Relaxed structures: Pnma La2TiO5(001) on F-43m HoNiSb(110)

2 cells of La2TiO5(001) on 3 of HoNiSb(110), with [010] along [1-1-2]; the film is strained by −1.2% and −2.0% in the plane and +1.9% along its normal. The learned potential PET-MAD placed the film on the substrate, for up to three pairs of terminations. DFT then relaxed up to 6 Å on each side of the interface, with the rest of the substrate held and the rest of the film rigid, and the same atoms of each slab alone.

The interface (30 Ho, 32 La, 30 Ni, 80 O, 30 Sb and 16 Ti atoms), relaxed in r2SCAN+rVV10:
218
Lattice="4.4356 6.2729 0 -8.8712 6.2729 0 0 0 57.6" pbc="T T F"
Sb -6.654 6.335 6.713
Sb -2.218 6.335 6.713
Sb 2.218 6.336 6.713
Ho -2.221 3.187 6.77
Ho 2.215 3.186 6.77
Ho -2.221 9.46 6.77
Ni -0.004 1.501 6.965
Ni -4.439 7.774 6.965
Ni -0.004 7.774 6.965
Sb -4.438 3.149 9.009
Sb -0.002 3.149 9.009
Ni -2.218 4.68 9.028
Ni 2.217 4.68 9.028
Ho -4.435 6.272 9.033
Ho 0 6.272 9.033
Ho 4.436 6.272 9.033
Sb -4.438 9.422 9.009
Ni -2.218 10.953 9.028
Ni 0 1.568 11.268
Ho -2.218 3.136 11.268
Ho 2.218 3.136 11.268
Sb -6.653 6.273 11.268
Sb -2.218 6.273 11.268
Sb 2.218 6.273 11.268
Ni -4.436 7.841 11.268
Ni 0 7.841 11.268
Ho -2.218 9.409 11.268
Ho 0 0 13.486
Sb -4.436 3.136 13.486
Sb 0 3.136 13.486
Ni -6.653 4.705 13.486
Ni -2.218 4.705 13.486
Ni 2.218 4.705 13.486
Ho -4.436 6.273 13.486
Ho 0 6.273 13.486
Sb -4.436 9.409 13.486
Ni 0 1.568 15.704
Ho -2.218 3.136 15.704
Ho 2.218 3.137 15.704
Sb -6.653 6.273 15.704
Sb -2.218 6.273 15.704
Sb 2.218 6.273 15.704
Ni -4.436 7.841 15.704
Ni 0 7.841 15.704
Ho -2.218 9.409 15.704
Ho 0 0 17.922
Sb -4.436 3.136 17.922
Sb 0 3.136 17.922
Ni -6.653 4.705 17.922
Ni -2.218 4.705 17.922
Ni 2.218 4.705 17.922
Ho -4.436 6.273 17.922
Ho 0 6.273 17.922
Sb -4.436 9.409 17.922
Ni 0 1.568 20.139
Ho -2.218 3.136 20.139
Ho 2.218 3.137 20.139
Sb -6.653 6.273 20.139
Sb -2.218 6.273 20.139
Sb 2.218 6.273 20.139
Ni -4.436 7.841 20.139
Ni 0 7.841 20.139
Ho -2.218 9.409 20.139
Sb -0.008 3.121 22.328
Ni -2.217 4.719 22.345
Ni 2.211 4.713 22.317
Sb -4.416 9.397 22.325
Sb -0.01 9.412 22.342
Ni -6.645 4.704 22.352
Ho -4.439 6.265 22.37
Ho 0.002 6.275 22.388
Ho -4.442 12.523 22.357
Ni 0.026 1.519 24.497
Ho -2.234 3.152 24.538
Ni -4.448 7.822 24.545
Ho -6.614 9.404 24.475
Sb -6.679 6.284 24.594
Sb -2.242 6.278 24.62
Sb 2.231 6.34 24.645
Ni -0.017 7.854 24.553
Ho -2.224 9.401 24.563
Sb 0.076 3.161 26.503
Ni 2.213 4.638 26.537
Sb -4.452 3.362 26.722
Sb -4.434 9.454 26.737
Ni -6.599 4.749 26.803
Ni -2.256 4.671 26.802
Ho -4.496 6.382 26.912
Ho -0.172 6.514 26.984
Ho -4.385 12.448 27.068
O -1.275 5.311 28.454
O 0.837 7.208 28.845
La -1.531 2.179 29.006
O 3.55 6.168 29.064
O -4.633 6.76 29.067
La 1.217 4.899 29.303
Ti -6.137 5.391 29.588
Ti -3.961 8.608 29.578
O -3.095 10.358 29.59
O 0.5 2.855 29.897
La -2.742 5.452 30.33
O -4.941 4.443 30.524
O -2.65 7.842 30.555
La -0.291 8.318 30.755
O -5.09 9.078 30.873
O -2.471 3.095 30.981
O -6.871 6.323 30.972
O -0.51 5.898 31.095
La -4.571 11.495 31.239
O 1.997 4.75 31.728
La 1.54 2.312 31.849
O -0.484 1.052 32.218
Ti -1.699 2.314 32.542
Ti 0.516 5.48 32.518
O 1.116 7.387 32.513
O -0.367 3.724 32.69
O -3.404 5.884 32.752
O -1.267 9.064 32.842
La -5.672 5.148 33.131
La -3.476 8.269 33.151
O -5.843 7.608 33.546
O -3.646 10.744 33.469
O -2.069 2.582 34.329
O 0.149 5.718 34.329
La -2.215 5.035 34.64
La 0.003 8.171 34.64
O -4.453 4.279 35.123
O -2.235 7.415 35.123
O -6.843 5.953 35.362
Ti -6.154 7.814 35.4
O -4.625 9.09 35.362
Ti -3.936 10.951 35.4
O 1.367 2.554 35.904
O 3.585 5.69 35.904
La -0.95 1.799 36.434
La 1.268 4.935 36.434
O -0.977 4.157 36.582
O 1.241 7.293 36.582
O -5.412 7.295 37.077
O -3.194 10.431 37.077
La -5.384 4.936 37.223
La -3.167 8.073 37.223
O -3.068 5.691 37.754
O -0.85 8.828 37.754
O -2.41 2.818 38.3
Ti -1.721 4.677 38.261
O -0.192 5.954 38.3
Ti 0.497 7.813 38.261
O -0.024 1.143 38.535
O 2.194 4.279 38.535
La -6.652 8.173 39.017
La -4.434 11.31 39.017
O -6.506 5.719 39.328
O -4.289 8.855 39.328
O -1.469 4.502 40.128
O 0.749 7.638 40.128
La -1.323 2.045 40.435
La 0.895 5.182 40.435
O 0.919 2.808 40.919
O 3.137 5.945 40.919
Ti -6.256 5.536 41.193
O -5.568 7.404 41.154
Ti -4.038 8.672 41.193
O -3.35 10.54 41.154
O -4.9 4.527 41.686
O -2.683 7.664 41.686
La -2.586 5.279 42.235
La -0.369 8.416 42.235
O -2.559 2.922 42.382
O -0.341 6.058 42.382
O -6.99 6.058 42.876
O -4.773 9.194 42.876
La -7.021 8.416 43.019
La -4.803 11.552 43.019
O -0.466 1.389 43.561
O 1.751 4.525 43.561
Ti -1.818 2.399 44.06
O -1.129 4.264 44.097
Ti 0.399 5.536 44.06
O 1.089 7.401 44.097
O -3.51 5.947 44.34
O -1.292 9.084 44.34
La -5.758 5.182 44.822
La -3.54 8.319 44.822
O -5.902 7.638 45.131
O -3.685 10.774 45.131
O -2.118 2.612 45.919
O 0.1 5.749 45.919
La -2.257 5.06 46.238
La -0.039 8.196 46.238
O -4.507 4.3 46.704
O -2.289 7.436 46.704
O -6.929 6.01 46.927
Ti -6.234 7.88 46.93
O -4.711 9.146 46.927
Ti -4.016 11.017 46.93
O 1.2 2.618 47.155
O 3.418 5.755 47.155
La -0.88 1.735 48.029
La 1.338 4.871 48.029
O -1.006 4.176 48.309
O 1.211 7.313 48.309
O -5.541 7.381 48.652
O -3.323 10.518 48.652
La -5.508 5.007 48.871
La -3.29 8.144 48.871
O -3.115 5.67 49.218
O -0.897 8.806 49.218
Ti -1.78 4.725 49.819
Ti 0.438 7.862 49.819
O 0.063 1.075 49.914
O 2.28 4.211 49.914
O -2.669 3 50.257
O -0.452 6.136 50.257
La -6.576 8.121 50.614
La -4.358 11.258 50.614
O -6.597 5.775 50.819
O -4.379 8.912 50.819

The strained slab of Pnma La2TiO5(001) alone (32 La, 80 O and 16 Ti atoms), relaxed in r2SCAN+rVV10:
128
Lattice="4.4356 6.2729 0 -8.8712 6.2729 0 0 0 35.84" pbc="T T F"
O 0.828 7.57 6.842
O -1.391 4.435 6.853
La -1.391 2.086 7.057
La 0.824 5.218 7.057
O -2.901 10.206 7.282
O -5.223 7.143 7.436
O 0.851 2.849 7.665
Ti -6.15 5.407 7.818
O 3.053 5.998 7.757
Ti -3.893 8.599 7.818
O -4.843 4.518 8.557
O -2.621 7.661 8.557
La -2.472 5.199 8.81
La -0.237 8.323 8.796
O -2.435 2.822 9.018
O -0.219 5.956 9.018
O -7.022 5.957 9.273
O -4.703 9.236 9.273
La -7 8.4 9.514
La -4.952 11.657 9.727
O -0.232 1.378 10.453
O 1.877 4.36 10.453
Ti -1.705 2.335 10.72
O -1.076 4.211 10.726
Ti 0.483 5.43 10.72
O 1.287 7.245 10.702
O -3.474 5.908 10.972
O -1.217 9.017 10.969
La -5.71 5.134 11.39
La -3.49 8.273 11.39
O -5.854 7.588 11.702
O -3.649 10.734 11.716
O -2.063 2.557 12.517
O 0.154 5.694 12.517
La -2.209 5.01 12.829
La 0.008 8.147 12.829
O -4.447 4.255 13.312
O -2.23 7.391 13.312
O -6.838 5.929 13.551
Ti -6.148 7.79 13.589
O -4.62 9.066 13.551
Ti -3.931 10.927 13.589
O 1.373 2.53 14.093
O 3.591 5.666 14.093
La -0.944 1.775 14.623
La 1.273 4.911 14.623
O -0.972 4.133 14.771
O 1.246 7.269 14.771
O -5.406 7.27 15.266
O -3.189 10.407 15.266
La -5.379 4.912 15.412
La -3.161 8.049 15.412
O -3.063 5.667 15.943
O -0.845 8.804 15.943
Ti -1.716 4.652 16.45
Ti 0.502 7.789 16.45
O -2.404 2.794 16.489
O -0.186 5.93 16.489
O -0.018 1.118 16.724
O 2.199 4.255 16.724
La -6.647 8.149 17.206
La -4.429 11.285 17.206
O -6.501 5.695 17.517
O -4.283 8.831 17.517
O -1.464 4.477 18.317
O 0.754 7.614 18.317
La -1.318 2.021 18.624
La 0.9 5.157 18.624
O 0.925 2.784 19.108
O 3.143 5.92 19.108
O -5.562 7.379 19.343
O -3.345 10.516 19.343
Ti -6.251 5.511 19.382
Ti -4.033 8.648 19.382
O -4.895 4.503 19.875
O -2.677 7.639 19.875
La -2.581 5.255 20.424
La -0.363 8.391 20.424
O -2.553 2.898 20.571
O -0.336 6.034 20.571
O -6.985 6.033 21.065
O -4.767 9.17 21.065
La -7.016 8.392 21.208
La -4.798 11.528 21.208
O -0.461 1.364 21.75
O 1.757 4.501 21.75
Ti -1.813 2.375 22.249
Ti 0.405 5.511 22.249
O -1.124 4.24 22.286
O 1.094 7.376 22.286
O -3.504 5.923 22.529
O -1.287 9.059 22.529
La -5.753 5.158 23.011
La -3.535 8.294 23.011
O -5.897 7.613 23.32
O -3.679 10.75 23.32
O -2.113 2.588 24.108
O 0.105 5.724 24.108
La -2.252 5.035 24.427
La -0.034 8.172 24.427
O -4.502 4.276 24.893
O -2.284 7.412 24.893
O -6.923 5.985 25.116
Ti -6.229 7.856 25.119
O -4.706 9.122 25.116
Ti -4.011 10.993 25.119
O 1.205 2.594 25.344
O 3.423 5.73 25.344
La -0.874 1.711 26.218
La 1.344 4.847 26.218
O -1.001 4.152 26.498
O 1.217 7.288 26.498
O -5.536 7.357 26.841
O -3.318 10.493 26.841
La -5.503 4.983 27.06
La -3.285 8.119 27.06
O -3.109 5.646 27.407
O -0.892 8.782 27.407
Ti -1.774 4.701 28.008
Ti 0.443 7.838 28.008
O 0.068 1.05 28.103
O 2.286 4.187 28.103
O -2.664 2.976 28.446
O -0.446 6.112 28.446
La -6.57 8.097 28.803
La -4.353 11.233 28.803
O -6.591 5.751 29.008
O -4.373 8.888 29.008

The interface (30 Ho, 32 La, 30 Ni, 80 O, 30 Sb and 16 Ti atoms), relaxed in r2SCAN+rVV10:
218
Lattice="4.4356 6.2729 0 -8.8712 6.2729 0 0 0 61.44" pbc="T T F"
Ho -2.221 3.187 6.74
Ho 2.215 3.186 6.74
Sb -6.654 6.335 6.683
Sb -2.218 6.335 6.683
Sb 2.218 6.336 6.683
Ho -2.221 9.46 6.74
Ni -0.004 1.501 6.935
Ni -4.439 7.774 6.935
Ni -0.004 7.774 6.935
Sb -4.438 3.149 8.979
Sb -0.002 3.149 8.979
Ni -2.218 4.68 8.998
Ni 2.217 4.68 8.998
Ho -4.435 6.272 9.003
Ho 0 6.272 9.003
Ho 4.436 6.272 9.003
Sb -4.438 9.422 8.979
Ni -2.218 10.953 8.998
Ni 0 1.568 11.238
Ho -2.218 3.136 11.238
Ho 2.218 3.136 11.238
Sb -6.653 6.273 11.238
Sb -2.218 6.273 11.238
Sb 2.218 6.273 11.238
Ni -4.436 7.841 11.238
Ni 0 7.841 11.238
Ho -2.218 9.409 11.238
Ho 0 0 13.456
Sb -4.436 3.136 13.456
Sb 0 3.136 13.456
Ni -6.653 4.705 13.456
Ni -2.218 4.705 13.456
Ni 2.218 4.705 13.456
Ho -4.436 6.273 13.456
Ho 0 6.273 13.456
Sb -4.436 9.409 13.456
Ni 0 1.568 15.674
Ho -2.218 3.136 15.674
Ho 2.218 3.137 15.674
Sb -6.653 6.273 15.674
Sb -2.218 6.273 15.674
Sb 2.218 6.273 15.674
Ni -4.436 7.841 15.674
Ni 0 7.841 15.674
Ho -2.218 9.409 15.674
Ho 0 0 17.892
Sb -4.436 3.136 17.892
Sb 0 3.136 17.892
Ni -6.653 4.705 17.892
Ni -2.218 4.705 17.892
Ni 2.218 4.705 17.892
Ho -4.436 6.273 17.892
Ho 0 6.273 17.892
Sb -4.436 9.409 17.892
Ni 0 1.568 20.11
Ho -2.218 3.136 20.11
Ho 2.218 3.137 20.11
Sb -6.653 6.273 20.11
Sb -2.218 6.273 20.11
Sb 2.218 6.273 20.11
Ni -4.436 7.841 20.11
Ni 0 7.841 20.11
Ho -2.218 9.409 20.11
Ho -0.003 0.007 22.325
Sb -4.416 3.141 22.325
Sb -0.008 3.15 22.331
Ni -6.645 4.719 22.294
Ni -2.213 4.708 22.336
Ni 2.213 4.716 22.32
Ho -4.417 6.284 22.321
Sb -4.437 9.418 22.325
Ho -0.01 6.281 22.357
Ni 0.011 1.543 24.506
Sb -6.614 6.279 24.484
Ni -4.436 7.843 24.519
Ho -2.183 9.406 24.509
Ho 2.204 3.145 24.551
Ho -2.21 3.161 24.601
Sb -2.264 6.307 24.618
Sb 2.231 6.308 24.584
Ni 0.016 7.798 24.576
Ni -2.227 4.656 26.609
Ni 2.222 4.668 26.6
Ni -2.187 10.947 26.576
Ho -0.001 6.306 26.74
Sb -4.379 9.51 26.694
Ho -8.747 6.399 26.757
Sb -4.467 3.181 26.903
Sb 0.019 3.237 26.948
Ho -4.554 6.321 26.978
O -6.871 6.361 27.806
O -4.644 6.476 29.165
La -5.668 8.421 29.443
La -6.535 4.918 29.522
O -4.111 10.03 30.379
O -7.135 7.014 30.626
O -5.148 8.239 32.124
O -6.916 4.906 32.197
Ti -4.218 10.118 32.188
Ti -6.575 6.982 32.353
O 3.282 4.858 32.742
O 1.015 1.595 33.25
La -1.363 0.976 33.359
La 0.907 4.088 33.376
O -1.286 3.303 33.457
O 0.905 6.407 33.476
O -3.548 9.517 33.912
O -5.714 6.379 34.009
La -3.589 7.222 34.19
La -1.336 10.339 34.199
O -3.507 4.856 34.705
O -1.334 7.952 34.728
O -2.82 2.004 35.135
Ti -2.092 3.845 35.081
Ti 0.108 6.969 35.091
O -0.562 5.109 35.159
O 1.831 3.468 35.388
O 3.979 6.549 35.396
La -7.06 7.338 35.805
La -4.807 10.465 35.85
O -4.653 7.997 36.139
O -2.445 11.131 36.139
O -1.833 3.653 36.96
O 0.385 6.789 36.96
La -1.689 1.196 37.272
La 0.528 4.333 37.272
O 0.562 1.971 37.755
O 2.78 5.107 37.755
O -5.934 6.548 37.994
Ti -4.409 7.819 38.032
O -3.716 9.685 37.994
Ti -2.191 10.955 38.032
O -5.223 3.747 38.536
O -3.005 6.883 38.536
La -2.944 4.447 39.066
La -0.726 7.583 39.066
O -2.93 2.071 39.214
O -0.712 5.207 39.214
O -7.364 5.208 39.709
O -5.146 8.345 39.709
La -7.379 7.585 39.855
La -5.161 10.721 39.855
O -0.786 0.611 40.386
O 1.432 3.747 40.386
O -1.497 3.41 40.932
Ti 0.026 4.679 40.893
O 0.721 6.547 40.932
Ti 2.244 7.816 40.893
O -3.871 5.101 41.167
O -1.653 8.238 41.167
La -6.122 4.332 41.649
La -3.905 7.468 41.649
O -6.267 6.788 41.959
O -4.049 9.924 41.959
O -0.223 4.858 42.76
O 1.995 7.995 42.76
La -2.587 4.177 43.067
La -0.369 7.314 43.067
O -2.615 6.546 43.55
O -0.398 9.682 43.55
O -7.21 5.098 43.786
Ti -6.523 6.963 43.825
O -4.992 8.234 43.786
Ti -4.305 10.099 43.825
O 0.945 1.632 44.318
O 3.163 4.768 44.318
La 0.883 4.064 44.867
La 3.101 7.201 44.867
O -1.349 3.304 45.014
O 0.869 6.441 45.014
O -5.787 6.444 45.508
O -3.569 9.581 45.508
La -3.553 7.202 45.651
La -1.335 10.338 45.651
O -3.492 4.766 46.193
O -1.274 7.902 46.193
O -2.778 1.963 46.729
Ti -2.088 3.828 46.692
O -0.56 5.1 46.729
Ti 0.129 6.965 46.692
O 1.821 3.416 46.972
O 4.038 6.553 46.972
La -7.023 7.314 47.454
La -4.805 10.451 47.454
O -4.66 7.997 47.763
O -2.442 11.133 47.763
O -1.838 3.652 48.569
O 0.379 6.788 48.569
La 0.546 4.315 48.92
La 2.764 7.451 48.92
O 0.598 1.928 49.338
O 2.816 5.064 49.338
Ti -6.596 4.667 49.626
O -5.918 6.534 49.561
Ti -4.379 7.804 49.626
O -3.701 9.67 49.561
O -5.174 3.659 49.904
O -2.956 6.796 49.904
La -2.94 4.429 50.555
La -0.722 7.566 50.555
O -0.772 5.249 50.716
O 1.446 8.386 50.716
O -5.159 8.35 51.252
O -2.941 11.487 51.252
La -7.337 7.54 51.353
La -5.119 10.676 51.353
O -0.846 0.598 51.643
O 1.372 3.735 51.643
Ti -2.156 1.524 52.438
Ti 0.062 4.66 52.438
O -1.607 3.487 52.473
O 0.611 6.624 52.473
O -1.987 1.405 54.209
O 0.231 4.541 54.209
O -2.021 6.127 54.339
O 0.197 9.264 54.339
La -2.25 3.944 54.709
La -0.032 7.081 54.709

The strained slab of Pnma La2TiO5(001) alone (32 La, 80 O and 16 Ti atoms), relaxed in r2SCAN+rVV10:
128
Lattice="4.4356 6.2729 0 -8.8712 6.2729 0 0 0 40.32" pbc="T T F"
O -4.704 5.747 7.214
La -4.529 7.614 8.364
La -5.832 4.659 8.665
O -6.687 6.902 8.906
O -3.471 9.675 8.951
O -4.432 6.018 10.144
O -5.217 8.488 10.621
Ti -4.18 10.147 10.654
O -7.007 5.044 10.784
Ti -6.467 6.973 10.754
O 3.298 4.969 10.951
O 1.015 1.613 11.488
La -1.312 0.992 11.802
La 0.975 4.075 11.764
O -1.252 3.334 11.861
O 0.937 6.412 11.875
La -3.584 7.154 12.347
O -3.54 9.542 12.325
O -5.745 6.485 12.516
La -5.733 4.126 12.673
O -1.298 7.963 13.026
O -3.491 4.886 13.184
O -2.795 2.026 13.544
Ti -2.062 3.87 13.495
Ti 0.126 6.981 13.475
O -0.523 5.119 13.572
O 1.871 3.481 13.781
O 4.023 6.548 13.814
La -7.015 7.367 14.253
La -4.764 10.442 14.294
O -6.846 4.863 14.573
O -4.615 8.016 14.581
O -1.804 3.669 15.376
O 0.414 6.805 15.376
La -1.66 1.212 15.687
La 0.558 4.349 15.687
O 0.591 1.987 16.17
O 2.809 5.123 16.17
Ti -6.597 4.698 16.447
O -5.904 6.564 16.409
Ti -4.38 7.835 16.447
O -3.687 9.701 16.409
O -5.193 3.763 16.951
O -2.975 6.899 16.951
La -2.914 4.463 17.482
La -0.697 7.599 17.482
O -2.9 2.087 17.63
O -0.682 5.223 17.63
O -7.335 5.224 18.124
O -5.117 8.361 18.124
La -7.349 7.601 18.27
La -5.132 10.737 18.27
O -0.756 0.627 18.801
O 1.462 3.763 18.801
Ti -2.162 1.559 19.308
O -1.467 3.426 19.347
Ti 0.056 4.695 19.308
O 0.751 6.563 19.347
O -3.842 5.117 19.582
O -1.624 8.254 19.582
La -6.093 4.348 20.064
La -3.875 7.484 20.064
O -6.238 6.804 20.375
O -4.02 9.94 20.375
O -2.411 1.738 21.175
O -0.193 4.874 21.175
La -2.558 4.193 21.482
La -0.34 7.33 21.482
O -4.804 3.425 21.966
O -2.586 6.562 21.966
O -7.18 5.114 22.201
Ti -6.494 6.979 22.24
O -4.962 8.25 22.201
Ti -4.276 10.115 22.24
O 0.975 1.648 22.733
O 3.193 4.784 22.733
La -1.305 0.944 23.282
La 0.912 4.08 23.282
O -1.319 3.32 23.429
O 0.898 6.457 23.429
O -5.757 6.46 23.923
O -3.539 9.597 23.923
La -5.741 4.081 24.066
La -3.523 7.218 24.066
O -3.463 4.782 24.608
O -1.245 7.918 24.608
O -2.748 1.979 25.144
Ti -2.059 3.844 25.107
O -0.53 5.116 25.144
Ti 0.159 6.981 25.107
O -0.368 0.296 25.387
O 1.85 3.432 25.387
La -6.993 7.33 25.869
La -4.775 10.467 25.869
O -6.848 4.876 26.178
O -4.63 8.013 26.178
O -1.809 3.668 26.984
O 0.409 6.804 26.984
La -1.642 1.194 27.335
La 0.576 4.331 27.335
O 0.628 1.944 27.753
O 2.845 5.08 27.753
Ti -6.567 4.683 28.041
O -5.889 6.55 27.976
Ti -4.349 7.82 28.041
O -3.671 9.686 27.976
O -5.144 3.675 28.32
O -2.926 6.812 28.32
La -2.91 4.445 28.97
La -0.693 7.582 28.97
O -2.961 2.129 29.131
O -0.743 5.265 29.131
O -7.347 5.23 29.667
O -5.129 8.366 29.667
La -7.308 7.556 29.768
La -5.09 10.692 29.768
O -0.817 0.614 30.058
O 1.401 3.751 30.058
Ti -2.126 1.54 30.853
O -1.577 3.504 30.888
Ti 0.092 4.676 30.853
O 0.641 6.64 30.888
O -1.958 1.421 32.624
O 0.26 4.557 32.624
O -4.209 3.007 32.754
O -1.992 6.143 32.754
La -2.22 3.96 33.124
La -0.003 7.097 33.124

The interface (30 Ho, 32 La, 30 Ni, 80 O, 30 Sb and 16 Ti atoms), relaxed in r2SCAN+rVV10:
218
Lattice="4.4356 6.2729 0 -8.8712 6.2729 0 0 0 60.48" pbc="T T F"
Sb -6.654 6.335 6.939
Sb -2.218 6.335 6.939
Sb 2.218 6.336 6.939
Ho -2.221 3.187 6.996
Ho 2.215 3.186 6.996
Ho -2.221 9.46 6.996
Ni -0.004 1.501 7.191
Ni -4.439 7.774 7.191
Ni -0.004 7.774 7.191
Sb -4.438 3.149 9.235
Sb -0.002 3.149 9.235
Sb -4.438 9.422 9.235
Ni -2.218 4.68 9.254
Ni 2.217 4.68 9.254
Ho -4.435 6.272 9.259
Ho 0 6.272 9.259
Ho 4.436 6.272 9.259
Ni -2.218 10.953 9.254
Ni 0 1.568 11.494
Ho -2.218 3.136 11.494
Ho 2.218 3.136 11.494
Sb -6.653 6.273 11.494
Sb -2.218 6.273 11.494
Sb 2.218 6.273 11.494
Ni -4.436 7.841 11.494
Ni 0 7.841 11.494
Ho -2.218 9.409 11.494
Ho 0 0 13.712
Sb -4.436 3.136 13.712
Sb 0 3.136 13.712
Ni -6.653 4.705 13.712
Ni -2.218 4.705 13.712
Ni 2.218 4.705 13.712
Ho -4.436 6.273 13.712
Ho 0 6.273 13.712
Sb -4.436 9.409 13.712
Ni 0 1.568 15.93
Ho -2.218 3.136 15.93
Ho 2.218 3.137 15.93
Sb -6.653 6.273 15.93
Sb -2.218 6.273 15.93
Sb 2.218 6.273 15.93
Ni -4.436 7.841 15.93
Ni 0 7.841 15.93
Ho -2.218 9.409 15.93
Ho 0 0 18.148
Sb -4.436 3.136 18.148
Sb 0 3.136 18.148
Ni -6.653 4.705 18.148
Ni -2.218 4.705 18.148
Ni 2.218 4.705 18.148
Ho -4.436 6.273 18.148
Ho 0 6.273 18.148
Sb -4.436 9.409 18.148
Ni 0 1.568 20.365
Ho -2.218 3.136 20.365
Ho 2.218 3.137 20.365
Sb -6.653 6.273 20.365
Sb -2.218 6.273 20.365
Sb 2.218 6.273 20.365
Ni -4.436 7.841 20.365
Ni 0 7.841 20.365
Ho -2.218 9.409 20.365
Ni -6.656 4.706 22.541
Sb -0.005 3.123 22.586
Ni -2.207 4.699 22.571
Ni 2.225 4.7 22.567
Ho -4.432 6.255 22.562
Ho 0.017 6.255 22.595
Ho 4.427 6.268 22.575
Sb -4.433 9.396 22.559
Sb 0.015 9.393 22.556
Sb -6.686 6.24 24.739
Ni -4.434 7.787 24.743
Ho -2.184 9.365 24.728
Ni 0.013 1.51 24.836
Ho -2.235 3.119 24.796
Sb -2.229 6.268 24.808
Ni 0.028 7.752 24.798
Ho -6.648 9.382 24.764
Sb 2.284 6.278 24.867
Ni -2.233 4.636 26.814
Ni 2.274 4.607 26.814
Ni -2.256 10.874 26.78
Sb -4.372 9.378 26.918
Sb -0.022 3.211 27.019
Ho -4.564 6.191 26.957
Ho 0.007 6.278 26.959
Sb -0.022 9.368 27.105
Ho -8.725 6.327 27.265
O -6.414 6.188 28.133
La -6.687 8.346 29.091
O -8.463 6.784 29.716
La -3.109 10.71 29.811
O -5.317 9.846 30.098
O -6.979 8.352 31.463
Ti 0.378 0.864 31.638
O -2.07 10.331 31.581
Ti 2.798 4.054 31.73
O -4.674 11.585 31.821
O 1.289 5.005 31.974
O -0.989 1.87 32.128
La 1.125 7.445 32.746
La -1.02 4.271 32.773
O -3.198 3.478 32.923
O -1.019 6.587 32.891
O -7.685 6.683 33.354
O -5.49 9.677 33.362
La -5.492 7.354 33.574
La -3.114 10.484 33.565
O -3.268 8.097 34.193
O -5.413 5.106 34.353
Ti -4.003 4.029 34.541
Ti -1.803 7.139 34.52
O -2.444 5.27 34.603
O -0.314 8.459 34.57
O -0.049 3.588 34.77
O 2.106 6.727 34.755
La -0.044 1.198 35.265
La 2.194 4.346 35.299
O -6.527 8.149 35.577
O -4.357 11.323 35.608
O -3.705 3.801 36.387
O -1.487 6.938 36.387
La -1.341 4.485 36.699
La 0.877 7.621 36.699
O -1.321 2.104 37.182
O 0.897 5.24 37.182
O -7.802 6.703 37.421
O -5.584 9.839 37.421
Ti -6.273 7.978 37.459
Ti -4.055 11.115 37.459
O -4.923 6.966 37.963
O -2.705 10.102 37.963
La -4.824 4.584 38.493
La -2.606 7.721 38.493
O -2.579 5.363 38.641
O -0.361 8.499 38.641
O -7.015 8.498 39.136
O -4.797 11.634 39.136
La -0.389 1.447 39.282
La 1.829 4.583 39.282
O -0.488 3.828 39.813
O 1.73 6.965 39.813
Ti -1.835 4.843 40.32
Ti 0.383 7.979 40.32
O -3.364 3.565 40.359
O -1.146 6.702 40.359
O -5.75 5.24 40.594
O -3.532 8.377 40.594
La -5.775 7.619 41.076
La -3.557 10.756 41.076
O -8.138 6.937 41.386
O -5.921 10.073 41.386
O -2.087 5.018 42.187
O 0.131 8.154 42.187
La -4.451 4.338 42.494
La -2.233 7.474 42.494
O -4.475 6.711 42.977
O -2.257 9.848 42.977
O -6.859 8.389 43.213
O -4.642 11.525 43.213
Ti 0.483 0.847 43.252
Ti 2.7 3.984 43.252
O -0.873 1.856 43.745
O 1.345 4.992 43.745
La -0.969 4.24 44.294
La 1.248 7.377 44.294
O -3.215 3.461 44.441
O -0.997 6.598 44.441
O -7.654 6.598 44.935
O -5.437 9.735 44.935
La -5.406 7.377 45.078
La -3.188 10.513 45.078
O -5.307 4.995 45.62
O -3.089 8.131 45.62
Ti -3.955 3.984 46.119
Ti -1.737 7.12 46.119
O -2.427 5.255 46.156
O -0.209 8.392 46.156
O -0.046 3.572 46.399
O 2.172 6.709 46.399
La -0.015 1.201 46.881
La 2.202 4.337 46.881
O -6.525 8.155 47.19
O -4.307 11.291 47.19
O -3.655 3.772 47.972
O -1.437 6.908 47.972
La -1.335 4.486 48.288
La 0.883 7.622 48.288
O -1.255 2.075 48.839
O 0.962 5.212 48.839
O -7.707 6.64 48.973
Ti -6.193 7.914 49.023
O -5.49 9.776 48.973
Ti -3.975 11.05 49.023
O -4.747 6.897 49.232
O -2.529 10.034 49.232
La -4.873 4.636 50.083
La -2.655 7.772 50.083
O -2.512 5.316 50.279
O -0.294 8.453 50.279
O -6.99 8.484 50.629
O -4.772 11.62 50.629
La -0.25 1.363 50.816
La 1.968 4.499 50.816
O -0.365 3.796 51.556
O 1.853 6.932 51.556
Ti -1.774 4.792 51.904
Ti 0.444 7.928 51.904
O -3.217 3.46 51.991
O -0.999 6.596 51.991
O -5.559 5.168 52.202
O -3.341 8.305 52.202
O -2.418 5.247 53.724
O -0.2 8.383 53.724
La -4.506 4.369 53.779
La -2.288 7.506 53.779
